Relaxed surfaces of Cu2HgSiS4 (I-42m)

Miller indices refer to the conventional cell with roughly a = 5.4 Å, c = 10.4 Å. A slab's termination, or an adsorbate's site, needn't be the most stable one. Unless it was free, the lattice is the bulk crystal's, which may come from another functional.

A (001) slab (6 Cu, 3 Hg, 12 S and 3 Si atoms), relaxed in r2SCAN+rVV10:
24
Lattice="5.447 0 0 0 5.447 0 0 0 29.472" pbc="T T F"
Cu 0 2.723 8.104
S 3.75 1.451 8.225
S 1.697 3.996 8.225
Hg 0 0 9.533
Si 2.723 2.723 9.625
S 1.529 1.538 10.965
S 3.918 3.909 10.965
Cu 2.723 0 12.174
Cu 0 2.723 12.181
S 4.263 1.182 13.395
S 1.184 4.265 13.395
Si 0 0 14.736
Hg 2.723 2.723 14.736
S 1.184 1.182 16.077
S 4.263 4.265 16.077
Cu 2.723 0 17.298
Cu 0 2.723 17.291
S 3.918 1.538 18.507
S 1.529 3.909 18.507
Si 2.723 2.723 19.847
Hg 0 0 19.939
S 1.697 1.451 21.247
S 3.75 3.996 21.247
Cu 0 2.723 21.368

A (001) slab (6 Cu, 3 Hg, 12 S and 3 Si atoms), relaxed in r2SCAN+rVV10 with the first 8 atoms held:
24
Lattice="5.447 0 0 0 5.447 0 0 0 28.2577" pbc="T T F"
Cu 2.723 0 12.181
Cu 0 2.723 12.181
S 3.906 1.541 13.395
S 1.541 3.906 13.395
Hg 0 0 14.736
Si 2.723 2.723 14.736
S 1.541 1.541 16.077
S 3.906 3.906 16.077
Cu 2.723 0 7.487
Cu 0 2.723 7.487
S 4.326 1.121 8.143
S 1.121 4.326 8.143
Hg 2.723 2.723 9.625
Si 0 0 9.662
S 1.169 1.169 10.945
S 4.278 4.278 10.945
Cu 2.723 0 17.386
Cu 0 2.723 17.386
S 4.227 1.22 18.509
S 1.22 4.227 18.509
Si 0 0 19.818
Hg 2.723 2.723 20.371
S 1.118 1.118 21.201
S 4.329 4.329 21.201
